Relaxed surfaces of BaMnAlF7 (C2/c)

Miller indices refer to the conventional cell with roughly a = 13.9 Å, b = 5.3 Å, c = 14.7 Å, beta = 91.3°. A slab's termination, or an adsorbate's site, needn't be the most stable one. Unless it was free, the lattice is the bulk crystal's, which may come from another functional.

A (310) slab (12 Al, 12 Ba, 84 F and 12 Mn atoms), relaxed in r2SCAN+U with the first 46 atoms held:
120
Lattice="10.392 0 0 -0.27 14.4874 0 0 0 26.8429" pbc="T T F"
F 6.116 0.684 11.402
F 6.904 7.567 11.439
F 6.115 10.083 11.408
F 0.089 4.332 12.001
F 7.923 4.924 12.029
F 9.693 6.848 11.971
F 0.088 13.73 12.007
F 8.015 2.232 12.076
F 2.499 1.229 12.45
F 5.954 12.56 12.524
F 0.112 11.264 12.653
F 4.369 7.898 12.815
F 1.952 8.465 12.811
F 3.68 10.352 12.752
Al 9.304 12.616 12.908
F 4.447 2.805 12.989
F 5.522 5.306 13.021
Al 9.38 5.371 12.959
Ba 2.846 5.425 13.05
F 8.252 14.067 13.115
Mn 6.594 3.552 13.258
Ba 2.413 12.663 13.311
Mn 6.34 7.171 13.421
Mn 6.205 14.414 13.421
Ba 10.266 1.678 13.532
Mn 6.086 10.789 13.585
F 4.427 0.275 13.728
Ba 9.833 8.917 13.793
F 7.157 9.036 13.822
Al 3.376 1.725 13.935
Al 3.299 8.97 13.884
F 8.232 11.536 13.854
F 0.335 5.877 14.032
F 8.31 6.444 14.028
F 8.999 3.99 14.091
F 2.175 3.077 14.19
F 6.725 1.782 14.319
F -0.212 13.113 14.393
F 2.199 0.611 14.836
F 4.756 9.417 14.814
F 2.198 10.01 14.841
F 4.665 12.11 14.767
F 2.987 7.494 14.872
F 6.564 4.259 15.435
F 5.775 6.774 15.404
F 6.563 13.657 15.441
F 2.168 11.96 8.052
F 3.027 6.758 8.505
F 1.506 4.51 8.694
F 4.117 13.711 8.761
F 4.203 4.373 8.851
F 6.292 1.472 9.073
F 9.55 12.645 9.069
F 9.337 5.497 9.433
F 8.24 7.913 9.361
F 5.803 8.495 9.416
F 7.666 10.454 9.366
F 1.71 14.188 9.407
Al 2.87 5.346 9.527
Al 2.805 12.669 9.457
F 8.348 3.032 9.646
Ba 6.556 5.545 9.741
F 4.037 11.334 9.727
F 0.617 9.145 9.823
Mn -0.029 3.783 9.917
Ba 6.291 12.702 9.931
Mn 10.138 7.302 9.981
Mn -0.256 14.345 9.969
Ba 3.808 1.644 10.121
Mn 9.954 10.949 10.146
F 8.378 0.45 10.185
Ba 3.356 8.88 10.254
F 0.484 1.854 10.357
Al 7.208 9.05 10.376
Al 7.268 1.86 10.477
F 1.59 6.365 10.509
F 1.564 11.757 10.512
F 4.086 6.134 10.682
F 2.639 4.031 10.814
F 6.083 3.205 10.894
F 3.414 13.4 11.07
F 8.744 9.418 11.324
F 8.557 12.187 11.367
F 4.123 2.154 15.476
F 3.935 4.923 15.519
F 9.265 0.941 15.773
F 6.596 11.137 15.949
F 10.04 10.31 16.029
F 8.593 8.207 16.161
F 0.723 2.584 16.331
F 0.697 7.976 16.334
Al 5.411 12.481 16.366
Al 5.471 5.292 16.467
F 1.803 12.487 16.486
Ba 9.324 5.461 16.589
Mn 2.725 3.392 16.697
Ba 8.872 12.697 16.722
F 4.302 13.891 16.658
Ba 6.388 1.639 16.912
Mn 2.542 7.04 16.862
Mn 2.316 10.558 16.926
Mn 2.274 14.484 16.874
F 1.67 5.196 17.02
F 8.642 3.007 17.116
Ba 6.123 8.797 17.102
F 4.331 11.31 17.197
Al 9.809 8.996 17.316
F 0.578 0.153 17.436
Al 9.875 1.673 17.386
F 6.876 5.846 17.427
F 3.342 8.844 17.41
F 5.014 3.887 17.477
F 4.439 6.428 17.482
F 3.129 1.696 17.774
F 6.387 12.869 17.77
F 8.477 9.968 17.992
F 8.563 0.631 18.081
F 0.781 9.831 18.149
F 9.652 7.584 18.338
F 0.119 2.381 18.791

A (310) slab (12 Al, 12 Ba, 84 F and 12 Mn atoms), relaxed in r2SCAN+U with the first 40 atoms held:
120
Lattice="10.392 0 0 -0.27 14.4874 0 0 0 25.5686" pbc="T T F"
F 0.661 7.067 11.333
F 9.375 2.451 11.439
F 1.449 4.551 11.364
F 9.283 5.143 11.392
F 1.448 13.95 11.37
F 3.859 1.448 11.813
F 7.314 12.779 11.887
F 1.473 11.483 12.016
F 5.04 10.571 12.115
F 5.729 8.117 12.178
F 3.312 8.684 12.174
Al 0.348 5.59 12.322
Al 0.272 12.835 12.271
F 5.807 3.024 12.351
F 6.882 5.525 12.384
Ba 4.206 5.644 12.413
F 9.612 14.286 12.478
Mn 7.954 3.771 12.621
Ba 3.774 12.882 12.674
Mn 7.835 0.146 12.784
Mn 7.7 7.39 12.784
Ba 1.234 1.897 12.895
Mn 7.446 11.008 12.948
F 5.788 0.494 13.091
Ba 0.801 9.136 13.155
Al 4.659 9.189 13.247
F 8.517 9.255 13.184
F 9.592 11.755 13.217
Al 4.736 1.944 13.298
F 1.695 6.096 13.395
F 9.67 6.663 13.39
F -0.033 4.209 13.454
F 3.535 3.297 13.553
F 8.085 2.001 13.682
F 1.149 13.332 13.756
F 6.025 12.329 14.13
F 3.559 0.83 14.199
F 4.347 7.713 14.235
F 6.116 9.636 14.177
F 3.558 10.229 14.204
F 1.705 2.022 7.912
F 4.464 7.007 7.854
F 5.454 13.825 7.96
F 2.941 4.789 8.097
F 5.622 4.594 8.207
F 7.557 1.685 8.473
F 0.644 12.949 8.508
F 9.665 8.078 8.735
F 7.235 8.79 8.734
F 9.182 10.659 8.691
F 0.406 5.619 8.802
F 5.336 11.509 8.761
F 3.195 14.314 8.806
Al 4.307 5.598 8.889
F 9.595 3.265 8.991
Al 4.332 12.959 8.973
Mn 1.398 0.386 9.141
Mn 1.35 3.722 9.079
Ba 8.043 5.702 9.099
F 1.982 9.349 9.171
Mn 1.187 7.428 9.345
Ba 7.769 12.926 9.315
F 9.681 0.663 9.493
Ba 5.148 2.027 9.495
Mn 0.882 11.168 9.526
F 3.032 11.899 9.519
Ba 4.777 9.012 9.66
Al 8.65 9.251 9.713
Al 8.6 2.067 9.855
F 3.088 6.673 9.906
F 5.561 6.379 10.01
F 4.103 4.302 10.197
F 7.407 3.409 10.3
F 1.678 2.078 10.37
F 5.038 13.515 10.45
F 10.155 9.619 10.689
F 7.617 10.35 10.716
F 9.896 12.364 10.745
F 7.503 0.869 10.778
F 8.268 7.808 10.791
F 5.504 2.416 14.824
F 7.131 6.972 14.778
F 7.896 13.91 14.791
F 7.782 4.429 14.853
F 5.244 5.161 14.88
F 10.361 1.265 15.118
F 3.329 12.702 15.198
F 7.992 11.37 15.268
F 0.905 10.477 15.371
F 9.838 8.401 15.559
F 1.92 8.107 15.663
Al 6.799 12.713 15.714
Al 6.749 5.529 15.856
Ba 0.23 5.767 15.909
F 1.976 2.88 16.049
Mn 4.125 3.611 16.043
Ba -0.14 12.752 16.073
F 5.719 14.117 16.076
Mn 3.821 7.352 16.223
Ba 7.63 1.853 16.253
F 3.025 5.431 16.397
Mn 3.61 14.394 16.428
Ba 7.357 9.077 16.469
Mn 3.657 11.057 16.489
Al 0.676 1.821 16.595
F 5.804 11.514 16.578
Al 0.701 9.182 16.68
F 1.812 0.466 16.763
F 10.064 3.271 16.808
F 8.165 5.989 16.834
F 5.734 6.701 16.833
F 4.601 9.16 16.767
F 6.218 4.121 16.878
F 4.363 1.831 17.06
F 7.842 13.094 17.096
F 9.777 10.186 17.361
F 2.067 9.99 17.472
F 9.945 0.955 17.609
F 0.544 7.772 17.715
F 3.303 12.758 17.656

A (10-1) slab (12 Al, 12 Ba, 84 F and 12 Mn atoms), relaxed in r2SCAN+U with the first 50 atoms held:
120
Lattice="5.2096 0 0 0 19.6583 0 0 0 30.9156" pbc="T T F"
Mn 0 0 12.251
Mn 2.605 9.829 12.251
F 4.832 1.928 12.921
Ba 0.198 6.81 12.947
F 2.982 11.757 12.921
Ba 2.407 16.64 12.947
F 4.341 9.329 13.319
F 3.473 19.159 13.319
F 1.514 4.425 13.458
F 1.091 14.254 13.458
F 2.077 1.654 13.814
F 0.528 11.483 13.814
F 2.878 6.534 13.948
F 4.936 16.363 13.948
F 1.533 9.161 14.035
F 1.072 18.99 14.035
F 4.01 4.239 14.101
F 3.804 14.068 14.101
Al 2.566 0.193 14.716
Al 0.039 10.022 14.716
Mn 0.248 2.599 14.775
Al 2.566 5.004 14.834
Mn 2.357 12.428 14.775
Al 0.039 14.834 14.834
F 4.01 0.959 15.449
F 3.804 10.788 15.449
F 1.072 5.866 15.515
F 1.533 15.695 15.515
F 4.936 8.493 15.601
F 2.878 18.322 15.601
F 2.077 3.543 15.735
F 0.528 13.372 15.735
F 1.514 0.773 16.092
F 1.091 10.602 16.092
F 3.473 5.697 16.23
F 4.341 15.526 16.23
F 4.832 3.27 16.629
Ba 2.407 8.216 16.602
F 2.982 13.099 16.629
Ba 0.198 18.045 16.602
Mn 0 5.197 17.298
Mn 2.605 15.027 17.298
Ba 2.803 2.179 17.995
F 0.377 7.125 17.968
Ba 5.012 12.008 17.995
F 2.228 16.954 17.968
F 1.736 4.698 18.366
F 0.868 14.527 18.366
F 3.695 9.622 18.505
F 4.119 19.451 18.505
F 0.584 4.184 8.038
F 2.021 14.013 8.038
Ba 0 1.697 8.398
Ba 2.604 11.526 8.398
F 2.525 1.118 8.558
F 3.797 8.973 8.619
F 0.079 10.947 8.558
F 4.018 18.802 8.619
F 4.177 6.181 8.723
F 3.637 16.01 8.723
F 1.251 8.691 8.926
F 1.354 18.52 8.926
F 3.645 3.683 9.209
F 4.17 13.512 9.209
Al 5.045 4.838 9.5
Al 2.769 14.668 9.5
Mn 2.747 7.316 9.648
Mn 5.067 17.145 9.648
Al 5.115 9.534 9.698
Al 2.699 19.363 9.698
F 1.277 5.811 10.01
F 1.327 15.64 10.01
F 0.519 3.371 10.442
F 2.085 13.2 10.442
F 3.998 0.746 10.577
F 3.817 10.575 10.577
F 1.533 0.575 10.83
F 4.72 8.204 10.79
F 1.071 10.404 10.83
F 3.094 18.033 10.79
F 4.21 5.323 11.092
F 3.605 15.152 11.092
Ba 2.847 3.074 11.611
F 2.219 7.928 11.572
Ba 4.967 12.903 11.611
F 0.386 17.757 11.572
F 3.111 6.859 18.927
F 4.703 16.688 18.927
F 0.38 1.871 19.012
F 2.225 11.7 19.012
F 4.109 4.477 19.063
F 3.706 14.307 19.063
F 1.214 9.339 19.283
F 1.39 19.168 19.283
Al 2.626 5.38 19.793
Al 5.188 15.209 19.793
Al 5.169 0.351 19.881
Al 2.645 10.18 19.881
Mn 4.991 7.622 19.983
Mn 2.824 17.451 19.983
F 3.688 1.385 20.413
F 4.126 11.214 20.413
F 1.115 6 20.475
F 1.49 15.829 20.475
F 2.331 3.804 20.679
F 0.274 13.633 20.679
F 3.367 8.918 20.889
F 4.447 18.747 20.889
F 3.717 5.884 21.12
F 4.097 15.714 21.12
F 0.861 1.046 21.338
F 1.743 10.875 21.338
Ba 4.98 3.544 21.468
Ba 2.835 13.373 21.468
F 0.461 8.375 21.814
F 2.144 18.204 21.814
Mn 2.781 0.367 22.049
Mn 5.033 10.196 22.049
F 3.503 1.923 22.994
F 4.311 11.753 22.994

A (101) slab (12 Al, 12 Ba, 84 F and 12 Mn atoms), relaxed in r2SCAN+U with the first 50 atoms held:
120
Lattice="5.2096 0 0 0 20.2212 0 0 0 30.4873" pbc="T T F"
Mn 4.961 7.995 12.207
Mn 2.853 18.106 12.207
Ba 0.198 1.076 12.807
F 0.377 6.107 12.774
Ba 2.407 11.187 12.807
F 2.228 16.217 12.774
F 2.878 2.06 13.139
F 3.133 6.983 13.096
F 4.936 12.17 13.139
F 4.682 17.094 13.096
F 1.072 3.587 13.894
F 1.199 8.577 13.883
F 1.533 13.697 13.894
F 1.406 18.687 13.883
F 3.473 4.292 14.102
F 3.695 9.208 14.104
F 4.341 14.402 14.102
F 4.119 19.319 14.104
Al 2.644 7.802 14.606
Al 5.171 17.913 14.606
Al 2.566 2.858 14.716
Mn 0 5.33 14.661
Al 0.039 12.969 14.716
Mn 2.605 15.441 14.661
F 1.514 1.452 15.218
F 1.736 6.369 15.219
F 1.091 11.563 15.218
F 0.868 16.479 15.219
F 4.01 2.084 15.439
F 4.138 7.074 15.428
F 3.804 12.194 15.439
F 3.677 17.185 15.428
F 2.077 3.677 16.225
F 2.331 8.601 16.182
F 0.528 13.788 16.225
F 0.274 18.711 16.182
F 4.832 4.554 16.548
Ba 5.012 9.584 16.515
F 2.982 14.664 16.548
Ba 2.803 19.695 16.515
Mn 0.248 2.665 17.114
Mn 2.357 12.776 17.114
F 4.832 0.777 17.68
Ba 2.803 5.857 17.714
F 2.982 10.887 17.68
Ba 5.012 15.967 17.714
F 2.077 1.653 18.003
F 0.274 6.84 18.046
F 0.528 11.764 18.003
F 2.331 16.951 18.046
F 4.627 3.774 8.14
F 3.187 13.884 8.14
F 2.626 7.068 8.341
F 5.188 17.178 8.341
F 1.292 1.858 8.419
Ba 0.062 6.266 8.404
F 1.313 11.969 8.419
Ba 2.543 16.377 8.404
F 4.198 8.948 9.01
F 3.616 19.058 9.01
F 1.62 9.333 9.068
F 0.985 19.444 9.068
F 1.596 4.33 9.22
F 1.008 14.441 9.22
Al 0.332 2.976 9.415
Al 2.272 13.087 9.415
Mn 2.489 0.605 9.621
Mn 0.116 10.715 9.621
Al 2.745 8.201 9.78
Al 5.07 18.312 9.78
F 4.277 1.729 9.863
F 3.538 11.839 9.863
F 3.889 6.91 10.508
F 1.37 7.256 10.541
F 3.926 17.02 10.508
F 1.235 17.367 10.541
F 4.825 4.096 10.689
F 2.989 14.207 10.689
F 1.397 2.321 10.803
F 1.208 12.431 10.803
F 3.06 9.101 11.291
F 4.754 19.211 11.291
F 0.353 9.866 11.547
F 2.252 19.976 11.547
Ba 2.433 4.806 11.636
Ba 0.171 14.917 11.636
F 4.047 3.25 18.747
F 3.767 13.361 18.747
F 1.562 3.9 18.98
F 3.667 8.334 18.985
F 1.043 14.011 18.98
F 4.147 18.445 18.985
F 0.878 9.038 19.095
F 1.727 19.148 19.095
Al 2.625 2.469 19.523
Al 5.189 12.58 19.523
Al 5.194 7.596 19.636
Al 2.621 17.706 19.636
Mn 0.06 0.108 19.667
Mn 2.544 10.219 19.667
F 3.509 1.075 20.117
F 4.149 6.098 20.091
F 4.305 11.186 20.117
F 3.666 16.208 20.091
F 1.452 6.679 20.182
F 1.153 16.79 20.182
F 1.085 1.879 20.349
F 1.52 11.99 20.349
F 2.982 3.429 21.028
F 4.833 13.539 21.028
Ba 0.402 4.279 21.303
F 4.83 8.064 21.312
Ba 2.202 14.39 21.303
F 2.985 18.175 21.312
F 2.342 9.256 21.469
F 0.263 19.367 21.469
Mn 2.848 7.373 21.647
Mn 4.966 17.484 21.647
F 2.182 5.802 22.616
F 0.423 15.912 22.616

A (20-3) slab (12 Al, 12 Ba, 84 F and 12 Mn atoms), relaxed in r2SCAN+U with the first 50 atoms held:
120
Lattice="5.2096 0 0 2.6048 24.809 0 0 0 29.2356" pbc="T T F"
F 6.409 15.473 12.274
Al 2.644 19.56 12.495
F 3.677 23.792 12.558
F 2.077 1.302 12.815
Mn 2.605 9.624 12.947
Ba 5.012 12.721 12.88
F 3.695 15.161 12.865
F 1.514 4.086 13.029
Ba 5.407 6.526 13.015
F 3.133 17.945 13.08
F 4.138 20.264 13.337
Al 5.171 24.496 13.4
F 4.01 3.774 13.621
Mn 0.248 2.031 13.947
F 2.878 6.052 13.939
F 4.341 8.917 13.892
F 5.587 17.496 13.899
F 2.982 11.375 13.995
F 6.946 19.954 14.003
F 5.483 22.819 13.956
F 4.01 0.288 14.274
Al 2.566 4.374 14.494
F 1.533 8.606 14.558
F 5.737 10.925 14.814
Mn 5.21 19.247 14.947
Ba 2.803 22.345 14.88
F 4.119 24.784 14.865
F 6.3 13.71 15.029
Ba 2.407 16.15 15.015
F 2.077 2.76 15.08
F 1.072 5.079 15.336
Al 5.248 9.311 15.4
F 3.804 13.398 15.621
F 4.832 2.311 15.899
Mn 2.357 11.655 15.947
F 4.936 15.675 15.938
F 3.473 18.541 15.891
F 3.473 4.768 16.003
F 4.936 7.634 15.956
F 4.832 20.998 15.995
F 3.804 9.912 16.274
Al 5.248 13.998 16.494
F 6.282 18.23 16.558
F 7.286 20.549 16.814
Mn 5.21 4.062 16.947
Ba 2.407 7.159 16.879
F 1.091 9.599 16.865
Ba 2.803 0.964 17.015
F 6.724 23.334 17.029
F 5.737 12.384 17.08
F 4.247 14.012 8.038
F 3.998 6.762 8.542
F 4.611 4.183 8.927
F 1.22 6.673 8.941
F 4.038 9.685 9.059
Ba 2.804 12.113 9.196
Mn 4.988 15.321 9.29
Al 5.06 5.731 9.492
F 1.456 9.509 9.528
Mn 2.777 7.848 9.797
F 5.427 11.672 9.82
F 1.692 14.484 9.88
F 5.661 17.016 9.948
F 1.488 1.275 9.95
F 3.257 23.15 9.97
Al 5.189 9.962 10.412
F 4.108 13.98 10.675
F 3.311 16.315 10.691
F 0.944 5.113 10.755
F 3.841 5.867 10.815
Mn 0.237 0.047 10.919
Ba 2.805 3.17 10.875
F 4.81 8.319 10.977
F 3.725 19.289 11.085
Ba 5.003 21.685 11.166
F 3.732 10.649 11.359
Al 2.621 14.864 11.433
F 6.352 19.076 11.688
F 2.217 7.938 11.809
F 4.819 1.783 11.941
F 6.143 10.405 11.894
F 2.251 13.17 11.948
Mn 4.959 17.433 11.853
F 6.096 24.147 11.851
F 2.359 21.279 11.972
F 6.734 14.713 17.298
Al 2.573 18.959 17.428
F 2.894 17.253 17.947
F 0.464 0.348 18.004
F 2.997 11.901 17.95
F 4.326 14.347 18.043
Mn 5.415 21.168 17.97
F 3.841 22.67 17.96
F 5.607 5.73 18.094
F 1.578 3.193 18.165
F 4.055 19.523 18.249
F 4.04 3.04 18.466
Ba 5.439 16.814 18.722
Al 7.619 23.522 18.658
F 2.984 5.375 18.847
F 6.686 19.187 18.825
Ba 5.036 10.528 19.016
Mn 2.376 13.646 18.954
F 4.021 7.826 19.075
F 1.712 8.593 19.135
F 6.764 22.059 19.203
F 6.233 24.601 19.194
Al 2.685 3.769 19.523
F 6.333 12.437 19.939
F 1.974 15.354 19.9
Mn 5.124 5.878 20.126
F 2.547 2.099 20.241
F 3.19 23.892 20.205
Ba 5.207 1.554 20.407
Al 2.812 7.989 20.402
F 1.273 4.253 20.466
F 3.937 4.112 20.755
F 3.264 9.543 20.95
F 1.438 7.078 20.984
F 3.87 6.963 21.357
